Relaxed structures: Fm-3m ScAs(100) on R-3m Bi(0001)

6 cells of ScAs(100) on 5 of Bi(0001), with [01-1] along [10-10]; the film is strained by +1.3% and −2.5% in the plane and +0.5% along its normal. The learned potential PET-MAD placed the film on the substrate, for up to three pairs of terminations. DFT then relaxed up to 6 Å on each side of the interface, with the rest of the substrate held and the rest of the film rigid, and the same atoms of each slab alone.

The interface (30 As, 30 Bi and 30 Sc atoms), relaxed in r2SCAN+rVV10:
90
Lattice="0 7.8353 0 -11.3092 -3.9176 0 0 0 38.4" pbc="T T F"
Bi -6.792 -1.302 7.311
Bi -9.053 2.616 7.311
Bi -4.53 2.616 7.311
Bi -0.006 2.616 7.311
Bi -2.268 6.534 7.311
Bi -9.055 0.007 8.912
Bi -4.531 0.007 8.912
Bi -0.007 0.007 8.912
Bi -6.793 3.924 8.912
Bi -2.269 3.924 8.912
Bi -9.05 -2.613 11.458
Bi -6.788 1.305 11.458
Bi -2.265 1.305 11.458
Bi -4.527 5.223 11.458
Bi -0.003 5.223 11.458
Bi -6.785 -1.31 13.064
Bi -9.058 2.609 13.069
Bi -4.535 2.609 13.064
Bi -0.005 2.605 13.059
Bi -2.262 6.526 13.069
Bi -9.053 -0.048 15.426
Bi -2.258 3.868 15.429
Bi -4.541 -0.058 15.473
Bi -6.764 3.859 15.476
Bi -11.304 3.889 15.595
Bi -0.002 5.128 17.044
Bi -8.983 -2.602 17.139
Bi -6.82 1.247 17.052
Bi -2.321 1.31 17.134
Bi -4.493 5.167 17.056
As -9.437 -0.791 20.001
As -5.661 -0.802 19.979
As -9.43 3.108 19.974
As -5.656 3.115 19.983
As -1.884 3.128 20.003
As -1.887 7.025 19.975
Sc -7.535 1.161 20.155
Sc -3.764 1.159 20.161
Sc -0.005 1.155 20.182
Sc -7.552 5.076 20.159
Sc -3.781 5.078 20.156
Sc -0.004 5.077 20.167
Sc -9.427 -0.804 22.803
Sc -5.66 -0.807 22.794
As -7.54 1.152 22.821
As -3.771 1.151 22.817
As -0.003 1.151 22.82
Sc -9.425 3.107 22.796
Sc -5.656 3.11 22.794
Sc -1.889 3.115 22.804
As -7.545 5.069 22.816
As -3.776 5.07 22.822
As -0.003 5.072 22.831
Sc -1.89 7.024 22.797
As -9.427 -0.809 25.546
As -5.657 -0.809 25.546
Sc -7.542 1.15 25.546
Sc -3.773 1.15 25.546
Sc -0.003 1.15 25.546
As -9.427 3.109 25.546
As -5.657 3.109 25.546
As -1.888 3.109 25.546
Sc -7.542 5.068 25.546
Sc -3.773 5.068 25.546
Sc -0.003 5.068 25.546
As -1.888 7.027 25.546
Sc -9.427 -0.807 28.29
Sc -5.657 -0.807 28.29
As -7.543 1.151 28.269
As -3.773 1.151 28.269
As -0.004 1.151 28.269
Sc -9.427 3.11 28.29
Sc -5.657 3.11 28.29
Sc -1.888 3.11 28.29
As -7.543 5.069 28.269
As -3.773 5.069 28.269
As -0.004 5.069 28.269
Sc -1.888 7.028 28.29
Sc -7.544 1.155 30.913
Sc -3.775 1.155 30.913
Sc -0.005 1.155 30.913
Sc -7.544 5.073 30.913
Sc -3.775 5.073 30.913
Sc -0.005 5.073 30.913
As -9.425 -0.807 31.099
As -5.656 -0.807 31.099
As -9.425 3.111 31.099
As -5.656 3.111 31.099
As -1.886 3.111 31.099
As -1.886 7.029 31.099

The strained slab of Fm-3m ScAs(100) alone (30 As and 30 Sc atoms), relaxed in r2SCAN+rVV10:
60
Lattice="0 7.8353 0 -11.3092 -3.9176 0 0 0 25.6" pbc="T T F"
As -9.427 -0.809 7.239
As -5.658 -0.809 7.239
As -9.427 3.109 7.239
As -5.658 3.109 7.239
As -1.888 3.109 7.239
As -1.888 7.026 7.239
Sc -7.542 1.15 7.432
Sc -0.003 1.15 7.432
Sc -3.772 1.15 7.432
Sc -7.542 5.068 7.432
Sc -3.772 5.068 7.432
Sc -0.003 5.068 7.432
Sc -9.427 -0.81 10.042
Sc -5.657 -0.81 10.042
Sc -9.427 3.108 10.042
Sc -5.657 3.108 10.042
Sc -1.888 3.108 10.042
Sc -1.888 7.026 10.042
As -7.542 1.149 10.084
As -3.772 1.149 10.084
As -0.003 1.149 10.084
As -7.542 5.067 10.084
As -3.773 5.067 10.084
As -0.003 5.067 10.084
As -9.427 -0.811 12.8
As -5.657 -0.811 12.8
Sc -7.542 1.148 12.8
Sc -3.772 1.148 12.8
Sc -0.003 1.148 12.8
As -9.427 3.107 12.8
As -5.657 3.107 12.8
As -1.888 3.107 12.8
Sc -7.542 5.066 12.8
Sc -3.772 5.066 12.8
Sc -0.003 5.066 12.8
As -1.888 7.025 12.8
Sc -9.427 -0.81 15.544
Sc -5.657 -0.81 15.544
As -7.543 1.149 15.523
As -3.773 1.149 15.523
As -0.004 1.149 15.523
Sc -9.427 3.108 15.544
Sc -5.657 3.108 15.544
Sc -1.888 3.108 15.544
As -7.543 5.067 15.523
As -3.773 5.067 15.523
As -0.004 5.067 15.523
Sc -1.888 7.026 15.544
Sc -7.544 1.153 18.168
Sc -3.774 1.153 18.168
Sc -0.005 1.153 18.168
Sc -7.544 5.07 18.168
Sc -3.774 5.07 18.168
Sc -0.005 5.071 18.168
As -9.425 -0.809 18.354
As -5.655 -0.809 18.354
As -9.425 3.109 18.354
As -5.655 3.109 18.354
As -1.886 3.109 18.354
As -1.886 7.026 18.354
